Relaxed structures: Pmn21 Cu2MgSiS4(010) on I-42m Cu2CdSiTe4(103)

3 cells of Cu2MgSiS4(010) on 2 of Cu2CdSiTe4(103), with [001] along [010]; the film is strained by −0.6% and −3.1% in the plane and +2.1% along its normal. The learned potential PET-MAD placed the film on the substrate, for up to three pairs of terminations. DFT then relaxed up to 6 Å on each side of the interface, with the rest of the substrate held and the rest of the film rigid, and the same atoms of each slab alone.

The interface (14 Cd, 64 Cu, 18 Mg, 72 S, 32 Si and 56 Te atoms), relaxed in r2SCAN+rVV10:
256
Lattice="6.1193 0 0 0 21.8166 0 0 0 56" pbc="T T F"
Te 1.325 1.288 6.901
Te 4.385 12.197 6.901
Te 4.573 8.078 7.698
Te 1.513 18.986 7.698
Si 3.523 10.256 8.022
Si 0.463 21.164 8.022
Te 4.889 4.119 8.529
Te 1.829 15.027 8.529
Cu 3.477 6.166 8.913
Cu 0.418 17.074 8.913
Cd 3.125 1.987 8.992
Cd 0.066 12.896 8.992
Te 1.569 10.469 9.533
Te 4.629 21.378 9.533
Cu 5.97 8.532 9.812
Cu 2.91 19.441 9.812
Te 1.353 6.479 10.177
Te 4.412 17.387 10.177
Si 0.002 4.386 10.699
Si 3.062 15.294 10.699
Te 1.43 2.363 11.266
Te 4.489 13.271 11.266
Cu 6.108 0.261 11.521
Cu 3.049 11.169 11.521
Te 4.689 9.24 11.928
Te 1.629 20.148 11.928
Cd 3.06 6.979 12.359
Cd 0 17.888 12.359
Te 4.714 4.727 12.804
Te 1.655 15.636 12.804
Cu 3.06 2.812 13.186
Cu 0 13.721 13.186
Te 4.465 0.688 13.433
Te 1.405 11.596 13.433
Si 0 9.554 14.012
Si 3.06 20.462 14.012
Te 1.405 7.512 14.592
Te 4.465 18.42 14.592
Cu 0 5.387 14.839
Cu 3.06 16.295 14.839
Te 1.655 3.472 15.221
Te 4.714 14.38 15.221
Cd 0 1.22 15.665
Cd 3.06 12.128 15.665
Te 4.714 9.876 16.11
Te 1.655 20.785 16.11
Cu 3.06 7.962 16.492
Cu 0 18.87 16.492
Te 4.465 5.837 16.739
Te 1.405 16.745 16.739
Si 3.06 3.795 17.319
Si 0 14.703 17.319
Te 4.465 1.753 17.898
Te 1.405 12.661 17.898
Cu 0 10.536 18.145
Cu 3.06 21.445 18.145
Te 1.655 8.621 18.527
Te 4.714 19.53 18.527
Cd 0 6.369 18.972
Cd 3.06 17.278 18.972
Te 1.655 4.117 19.417
Te 4.714 15.026 19.417
Cu 0 2.202 19.798
Cu 3.06 13.111 19.798
Te 1.405 0.077 20.045
Te 4.465 10.986 20.045
Si 3.06 8.944 20.625
Si 0 19.852 20.625
Te 4.465 6.902 21.205
Te 1.405 17.81 21.205
Cu 3.06 4.777 21.452
Cu 0 15.685 21.452
Te 4.714 2.862 21.833
Te 1.655 13.77 21.833
Cd 3.06 0.61 22.278
Cd 0 11.518 22.278
Te 1.655 9.266 22.723
Te 4.714 20.175 22.723
Cu 0 7.351 23.105
Cu 3.06 18.26 23.105
Te 1.405 5.227 23.352
Te 4.465 16.135 23.352
Si 0 3.185 23.931
Si 3.06 14.093 23.931
Te 1.447 1.168 24.458
Te 4.454 12.061 24.557
Cu 0.105 20.827 24.666
Cu 2.969 9.972 24.855
Te 1.72 18.888 25.111
Te 4.631 8.011 25.156
Cd 2.99 5.752 25.645
Cd 0.036 16.653 25.574
Te 4.684 3.47 26.005
Te 1.598 14.379 26.037
Cu 2.963 1.579 26.449
Te 4.561 21.36 26.5
Te 1.213 10.407 26.744
Cu 5.879 12.581 26.665
Si 3.306 19.228 27.071
Si 5.986 8.3 27.293
Cu 0.495 3.786 27.567
Cu 3.448 14.985 27.605
Te 1.248 6.221 27.861
Te 4.632 17.188 27.915
Cd 0.731 0.26 27.963
Te 2.211 2.421 28.708
Te 4.608 13.184 28.84
Cd 2.714 11.178 28.991
Te 2.032 19.861 29.064
Te 4.461 8.77 29.395
Cu 0.214 18.172 29.491
Cu 2.533 7.193 29.854
S 1.151 10.729 31.268
Cu 5.096 13.874 31.34
S 1.203 14.117 31.299
Cu 4.74 7.087 31.369
S 0.807 3.57 31.526
S 0.935 6.969 31.523
Cu 5.06 10.377 31.555
S 0.719 21.377 31.644
S 0.698 17.891 31.708
Cu 4.836 3.389 32.162
Cu 4.675 17.724 32.202
Cu 4.734 21.456 32.234
S 3.744 5.285 32.348
S 3.968 12.239 32.405
Si 1.829 12.435 32.396
S 3.599 19.604 32.495
Si 1.594 5.223 32.562
Mg 1.457 1.595 32.742
Si 1.449 19.671 32.661
Mg 1.693 8.898 32.799
Mg 1.663 15.919 32.805
S 4.101 15.707 32.867
S 3.906 1.553 32.96
S 4.128 8.775 32.956
S 1.115 12.371 34.439
S 1.021 5.211 34.625
Mg 4.685 5.177 34.639
Mg 4.804 12.362 34.666
S 0.923 19.64 34.724
Mg 4.586 19.644 34.764
Si 4.723 15.928 34.913
S 0.657 1.521 35.029
Si 4.647 1.529 34.988
S 0.768 8.807 35.037
Si 4.758 8.783 34.978
S 0.732 15.961 35.036
Cu 1.674 3.39 35.851
Cu 1.754 6.954 35.897
Cu 1.757 10.688 35.875
Cu 1.736 14.075 35.863
Cu 1.709 17.831 35.872
Cu 1.658 21.472 35.858
S 3.937 3.254 35.998
S 4.004 7.075 36.007
S 4.008 10.485 36.012
S 3.997 14.249 35.998
S 3.957 17.632 35.974
S 3.911 21.636 36.018
S 0.909 3.431 38.028
S 0.912 6.813 38.028
S 0.909 10.703 38.028
S 0.912 14.086 38.028
S 0.909 17.976 38.028
S 0.912 21.358 38.028
Cu 4.774 3.25 38.154
Cu 4.78 6.992 38.151
Cu 4.774 10.522 38.154
Cu 4.78 14.264 38.151
Cu 4.774 17.795 38.154
Cu 4.78 21.536 38.151
S 3.783 5.122 39.009
S 3.783 12.394 39.009
S 3.783 19.667 39.009
Si 1.653 5.122 39.089
Si 1.653 12.394 39.089
Si 1.653 19.666 39.089
Mg 1.629 1.486 39.289
Mg 1.629 8.758 39.289
Mg 1.629 16.031 39.289
S 4.065 1.484 39.413
S 4.065 8.757 39.413
S 4.065 16.029 39.413
S 1.005 5.121 41.126
S 1.005 12.394 41.126
S 1.005 19.666 41.126
Mg 4.688 5.121 41.25
Mg 4.688 12.393 41.25
Mg 4.688 19.665 41.25
Si 4.713 1.485 41.449
Si 4.713 8.758 41.449
Si 4.713 16.03 41.449
S 0.723 1.486 41.529
S 0.723 8.758 41.529
S 0.723 16.03 41.529
Cu 1.718 3.355 42.387
Cu 1.716 6.888 42.386
Cu 1.718 10.627 42.387
Cu 1.716 14.16 42.386
Cu 1.718 17.899 42.387
Cu 1.716 21.433 42.386
S 3.97 3.175 42.513
S 3.97 7.068 42.51
S 3.97 10.447 42.513
S 3.97 14.34 42.51
S 3.97 17.719 42.513
S 3.97 21.612 42.51
S 0.894 3.411 44.521
S 0.894 6.838 44.522
S 0.894 10.683 44.521
S 0.894 14.111 44.522
S 0.894 17.955 44.521
S 0.894 21.383 44.522
Cu 4.754 3.223 44.684
Cu 4.755 7.023 44.684
Cu 4.754 10.495 44.684
Cu 4.755 14.295 44.684
Cu 4.754 17.768 44.684
Cu 4.755 21.567 44.684
Si 1.643 5.124 45.535
S 3.77 5.123 45.479
Si 1.643 12.396 45.535
S 3.77 12.395 45.479
Si 1.643 19.668 45.535
S 3.77 19.667 45.479
Mg 1.614 1.488 45.853
Mg 1.614 8.76 45.853
Mg 1.614 16.032 45.853
S 4.066 1.488 45.978
S 4.066 8.761 45.978
S 4.066 16.033 45.978
S 0.946 5.12 47.559
S 0.946 12.392 47.559
S 0.946 19.664 47.559
Mg 4.588 5.12 47.772
Mg 4.588 12.392 47.772
Mg 4.588 19.664 47.772
Si 4.7 1.484 48.054
Si 4.7 8.757 48.054
Si 4.7 16.029 48.054
S 0.735 1.484 48.158
S 0.735 8.756 48.158
S 0.735 16.028 48.158
Cu 1.98 3.326 48.348
Cu 1.982 6.912 48.342
Cu 1.98 10.598 48.348
Cu 1.982 14.184 48.342
Cu 1.98 17.871 48.348
Cu 1.982 21.456 48.342
S 4.026 3.183 49.124
S 4.027 7.056 49.122
S 4.026 10.455 49.124
S 4.027 14.328 49.122
S 4.026 17.728 49.124
S 4.027 21.601 49.122

The strained slab of Pmn21 Cu2MgSiS4(010) alone (36 Cu, 18 Mg, 72 S and 18 Si atoms), relaxed in r2SCAN+rVV10:
144
Lattice="6.1193 0 0 0 21.8166 0 0 0 30.72" pbc="T T F"
S 0.967 3.411 6.505
S 0.967 6.827 6.506
S 0.967 10.684 6.506
S 0.968 14.1 6.507
S 0.968 17.957 6.506
S 0.967 21.372 6.506
Cu 5.02 3.285 7.247
Cu 5.02 6.954 7.247
Cu 5.021 10.557 7.247
Cu 5.021 14.226 7.247
Cu 5.021 17.829 7.247
Cu 5.02 21.498 7.247
S 3.795 5.119 7.467
S 3.796 12.392 7.467
S 3.795 19.663 7.467
Si 1.632 5.119 7.572
Si 1.632 12.392 7.573
Si 1.632 19.665 7.572
Mg 1.543 1.484 7.85
Mg 1.543 8.756 7.85
Mg 1.543 16.028 7.85
S 4.012 1.483 8.056
S 4.012 8.755 8.056
S 4.013 16.028 8.057
S 1.022 5.119 9.647
S 1.022 12.391 9.647
S 1.022 19.663 9.647
Mg 4.688 5.119 9.769
Mg 4.688 12.391 9.769
Mg 4.688 19.664 9.769
S 0.714 1.482 10.13
Si 4.706 1.483 10.087
S 0.714 8.754 10.13
Si 4.706 8.755 10.087
S 0.714 16.027 10.13
Si 4.706 16.027 10.088
Cu 1.704 3.368 10.951
Cu 1.704 6.869 10.951
Cu 1.704 10.64 10.951
Cu 1.705 14.141 10.951
Cu 1.704 17.912 10.951
Cu 1.704 21.413 10.951
S 3.96 3.196 11.1
S 3.96 7.041 11.1
S 3.96 10.469 11.1
S 3.961 14.314 11.1
S 3.96 17.741 11.1
S 3.96 21.586 11.1
S 0.911 3.426 13.117
S 0.913 6.808 13.117
S 0.911 10.698 13.117
S 0.913 14.08 13.117
S 0.911 17.97 13.117
S 0.913 21.352 13.117
Cu 4.776 3.245 13.243
Cu 4.781 6.987 13.24
Cu 4.776 10.517 13.243
Cu 4.781 14.259 13.24
Cu 4.776 17.789 13.243
Cu 4.781 21.531 13.24
S 3.784 5.117 14.098
S 3.784 12.389 14.098
S 3.784 19.661 14.098
Si 1.655 5.116 14.178
Si 1.655 12.388 14.178
Si 1.655 19.661 14.178
Mg 1.631 1.481 14.378
Mg 1.631 8.753 14.378
Mg 1.631 16.025 14.378
S 4.066 1.479 14.502
S 4.066 8.751 14.502
S 4.066 16.024 14.502
S 1.006 5.116 16.215
S 1.006 12.388 16.215
S 1.006 19.66 16.215
Mg 4.689 5.115 16.339
Mg 4.689 12.387 16.339
Mg 4.689 19.66 16.339
Si 4.715 1.48 16.538
Si 4.715 8.752 16.538
Si 4.715 16.024 16.538
S 0.724 1.48 16.618
S 0.724 8.753 16.618
S 0.724 16.025 16.618
Cu 1.719 3.35 17.476
Cu 1.717 6.883 17.476
Cu 1.719 10.622 17.476
Cu 1.717 14.155 17.476
Cu 1.719 17.894 17.476
Cu 1.717 21.427 17.476
S 3.971 3.169 17.602
S 3.971 7.062 17.599
S 3.971 10.441 17.602
S 3.971 14.335 17.599
S 3.971 17.714 17.602
S 3.971 21.607 17.599
S 0.895 3.405 19.61
S 0.896 6.833 19.611
S 0.895 10.677 19.61
S 0.896 14.105 19.611
S 0.895 17.95 19.61
S 0.896 21.378 19.611
Cu 4.755 3.218 19.773
Cu 4.757 7.017 19.773
Cu 4.755 10.49 19.773
Cu 4.757 14.29 19.773
Cu 4.755 17.762 19.773
Cu 4.757 21.562 19.773
Si 1.644 5.118 20.624
S 3.771 5.117 20.568
Si 1.644 12.39 20.624
S 3.771 12.389 20.568
Si 1.644 19.663 20.624
S 3.771 19.662 20.568
Mg 1.616 1.482 20.942
Mg 1.616 8.755 20.942
Mg 1.616 16.027 20.942
S 4.067 1.483 21.067
S 4.067 8.755 21.067
S 4.067 16.027 21.067
S 0.947 5.115 22.648
S 0.947 12.387 22.648
S 0.947 19.659 22.648
Mg 4.59 5.114 22.861
Mg 4.59 12.386 22.861
Mg 4.59 19.659 22.861
Si 4.701 1.479 23.143
Si 4.701 8.751 23.143
Si 4.701 16.023 23.143
S 0.737 1.479 23.247
S 0.737 8.751 23.247
S 0.737 16.023 23.247
Cu 1.981 3.321 23.437
Cu 1.983 6.906 23.431
Cu 1.981 10.593 23.437
Cu 1.983 14.179 23.431
Cu 1.981 17.865 23.437
Cu 1.983 21.451 23.431
S 4.027 3.178 24.213
S 4.028 7.051 24.211
S 4.027 10.45 24.213
S 4.028 14.323 24.211
S 4.027 17.722 24.213
S 4.028 21.595 24.211

The interface (14 Cd, 64 Cu, 18 Mg, 72 S, 32 Si and 56 Te atoms), relaxed in r2SCAN+rVV10:
256
Lattice="6.1193 0 0 0 21.8166 0 0 0 56" pbc="T T F"
Te 1.864 9.745 7.101
Te 4.923 20.653 7.101
Te 2.077 5.225 7.51
Te 5.136 16.134 7.51
Cu 3.164 0.31 7.895
Cu 0.104 11.218 7.895
Cd 0.611 7.434 8.23
Cd 3.671 18.342 8.23
Te 1.204 1.507 8.676
Te 4.264 12.416 8.676
Cu 0.483 4.099 8.974
Cu 3.542 15.007 8.974
Si 3.13 10.191 9.229
Si 0.07 21.099 9.229
Cu 2.776 5.985 9.846
Te 4.435 8.062 9.792
Cu 5.836 16.893 9.846
Te 1.375 18.97 9.792
Te 4.625 4.168 10.482
Te 1.565 15.076 10.482
Cd 3.063 1.815 10.827
Cd 0.003 12.723 10.827
Te 1.655 10.467 11.309
Te 4.715 21.375 11.309
Cu 6.099 8.546 11.674
Cu 3.039 19.455 11.674
Te 1.409 6.438 11.973
Te 4.469 17.346 11.973
Si 0 4.405 12.524
Si 3.06 15.313 12.524
Te 1.405 2.363 13.104
Te 4.465 13.271 13.104
Cu 0 0.238 13.351
Cu 3.06 11.146 13.351
Te 4.714 9.231 13.732
Te 1.655 20.14 13.732
Cd 3.06 6.979 14.177
Cd 0 17.888 14.177
Te 4.714 4.727 14.622
Te 1.655 15.636 14.622
Cu 3.06 2.812 15.004
Cu 0 13.721 15.004
Te 4.465 0.688 15.251
Te 1.405 11.596 15.251
Si 0 9.554 15.83
Si 3.06 20.462 15.83
Te 1.405 7.512 16.41
Te 4.465 18.42 16.41
Cu 0 5.387 16.657
Cu 3.06 16.295 16.657
Te 1.655 3.472 17.039
Te 4.714 14.38 17.039
Cd 0 1.22 17.484
Cd 3.06 12.128 17.484
Te 4.714 9.876 17.928
Te 1.655 20.785 17.928
Cu 3.06 7.962 18.31
Cu 0 18.87 18.31
Te 4.465 5.837 18.557
Te 1.405 16.745 18.557
Si 3.06 3.795 19.137
Si 0 14.703 19.137
Te 4.465 1.753 19.716
Te 1.405 12.661 19.716
Cu 0 10.536 19.963
Cu 3.06 21.445 19.963
Te 1.655 8.621 20.345
Te 4.714 19.53 20.345
Cd 0 6.369 20.79
Cd 3.06 17.278 20.79
Te 1.655 4.117 21.235
Te 4.714 15.026 21.235
Cu 0 2.202 21.616
Cu 3.06 13.111 21.616
Te 1.405 0.077 21.863
Te 4.465 10.986 21.863
Si 3.06 8.944 22.443
Si 0 19.852 22.443
Te 4.465 6.902 23.023
Te 1.405 17.81 23.023
Cu 3.06 4.777 23.27
Cu 0 15.685 23.27
Te 4.714 2.862 23.651
Te 1.655 13.77 23.651
Cd 3.047 0.633 24.099
Cd 0.023 11.509 24.086
Te 1.682 9.261 24.548
Te 4.635 20.158 24.505
Cu 0.035 7.342 24.905
Cu 2.964 18.248 24.992
Te 1.445 5.226 25.184
Te 4.444 16.156 25.168
Si 0.024 3.182 25.749
Si 3.022 14.129 25.752
Te 4.397 12.034 26.242
Te 1.417 1.127 26.331
Cu 6.057 20.884 26.462
Cu 3.093 9.847 26.591
Te 4.879 8.06 27.014
Te 1.465 18.934 26.974
Cd 3.339 5.653 27.25
Cd 6.059 16.627 27.52
Cu 0.31 12.286 27.586
Cu 3.524 1.4 27.652
Te 4.939 3.471 27.929
Te 1.65 14.387 27.861
Te 4.581 21.128 28.536
Te 1.695 10.502 28.593
Si 0.388 8.425 28.953
Si 2.976 19.275 29.034
Te 3.695 16.836 29.058
Te 1.94 6.563 29.547
Cu 3.214 8.162 31.142
S 5.453 8.512 31.076
S 5.579 11.947 31.199
S 5.647 1.208 31.272
S 5.51 4.579 31.337
S 5.739 19.068 31.313
Cu 3.442 19.233 31.339
S 5.888 15.665 31.372
Cu 3.648 15.794 31.54
Cu 3.535 1.086 31.904
Cu 3.463 11.921 31.888
Cu 3.428 4.807 31.994
S 2.313 2.916 32.168
S 2.304 10.052 32.151
Si 0.16 10.244 32.201
Si 0.158 2.893 32.368
Si 0.307 17.413 32.43
Mg 0.163 6.526 32.486
S 2.449 17.478 32.457
Mg 0.201 21.066 32.532
Mg 0.287 13.732 32.657
S 2.741 13.888 32.667
S 2.663 21.015 32.694
S 2.586 6.657 32.867
S 5.671 10.102 34.254
S 5.723 2.898 34.445
Mg 3.216 10.111 34.438
Mg 3.267 2.91 34.459
S 5.769 17.403 34.477
Si 3.338 13.778 34.736
Mg 3.354 17.444 34.673
Si 3.322 21.076 34.739
S 5.437 6.558 34.792
S 5.45 21.069 34.805
Si 3.303 6.553 34.855
S 5.46 13.737 34.874
Cu 0.306 11.814 35.647
Cu 0.321 1.111 35.677
Cu 0.303 4.699 35.671
Cu 0.299 8.425 35.672
Cu 0.332 15.612 35.694
Cu 0.312 19.216 35.683
S 2.58 0.97 35.781
S 2.563 4.822 35.833
S 2.568 12.059 35.754
S 2.58 15.441 35.822
S 2.56 19.414 35.835
S 2.552 8.263 35.864
S 5.633 1.193 37.837
S 5.635 4.575 37.837
S 5.633 8.465 37.837
S 5.635 11.847 37.837
S 5.633 15.737 37.837
S 5.635 19.119 37.837
Cu 3.378 1.012 37.963
Cu 3.384 4.753 37.96
Cu 3.378 8.284 37.963
Cu 3.384 12.026 37.96
Cu 3.378 15.556 37.963
Cu 3.384 19.298 37.96
S 2.387 2.884 38.818
S 2.387 10.156 38.818
S 2.387 17.428 38.818
Si 0.257 2.883 38.898
Si 0.257 10.155 38.898
Si 0.257 17.428 38.898
Mg 0.233 6.52 39.098
Mg 0.233 13.792 39.098
Mg 0.233 21.064 39.098
S 2.669 6.518 39.222
S 2.669 13.79 39.222
S 2.669 21.063 39.222
S 5.728 2.883 40.935
S 5.728 10.155 40.935
S 5.728 17.427 40.935
Mg 3.292 2.882 41.059
Mg 3.292 10.154 41.059
Mg 3.292 17.427 41.059
Si 3.317 6.519 41.258
S 5.446 6.52 41.338
Si 3.317 13.791 41.258
S 5.446 13.792 41.338
Si 3.317 21.064 41.258
S 5.446 21.064 41.338
Cu 0.322 1.117 42.196
Cu 0.32 4.65 42.196
Cu 0.322 8.389 42.196
Cu 0.32 11.922 42.196
Cu 0.322 15.661 42.196
Cu 0.32 19.194 42.196
S 2.574 0.936 42.322
S 2.574 4.829 42.32
S 2.574 8.208 42.322
S 2.574 12.101 42.32
S 2.574 15.481 42.322
S 2.574 19.374 42.32
S 5.617 1.172 44.33
S 5.618 4.6 44.331
S 5.617 8.444 44.33
S 5.618 11.872 44.331
S 5.617 15.716 44.33
S 5.618 19.144 44.331
Cu 3.358 0.985 44.493
Cu 3.359 4.784 44.493
Cu 3.358 8.257 44.493
Cu 3.359 12.056 44.493
Cu 3.358 15.529 44.493
Cu 3.359 19.329 44.493
Si 0.247 2.885 45.344
S 2.374 2.884 45.288
Si 0.247 10.158 45.344
S 2.374 10.156 45.288
Si 0.247 17.43 45.344
S 2.374 17.429 45.288
Mg 0.218 6.522 45.662
Mg 0.218 13.794 45.662
Mg 0.218 21.066 45.662
S 2.67 6.522 45.788
S 2.67 13.794 45.788
S 2.67 21.067 45.788
S 5.669 2.881 47.368
S 5.669 10.154 47.368
S 5.669 17.426 47.368
Mg 3.192 2.881 47.581
Mg 3.192 10.153 47.581
Mg 3.192 17.426 47.581
Si 3.304 6.518 47.863
Si 3.304 13.79 47.863
Si 3.304 21.062 47.863
S 5.458 6.518 47.967
S 5.458 13.79 47.967
S 5.458 21.062 47.967
Cu 0.584 1.088 48.157
Cu 0.586 4.673 48.151
Cu 0.584 8.36 48.157
Cu 0.586 11.946 48.151
Cu 0.584 15.632 48.157
Cu 0.586 19.218 48.151
S 2.63 0.945 48.933
S 2.631 4.818 48.931
S 2.63 8.217 48.933
S 2.631 12.09 48.931
S 2.63 15.489 48.933
S 2.631 19.362 48.931
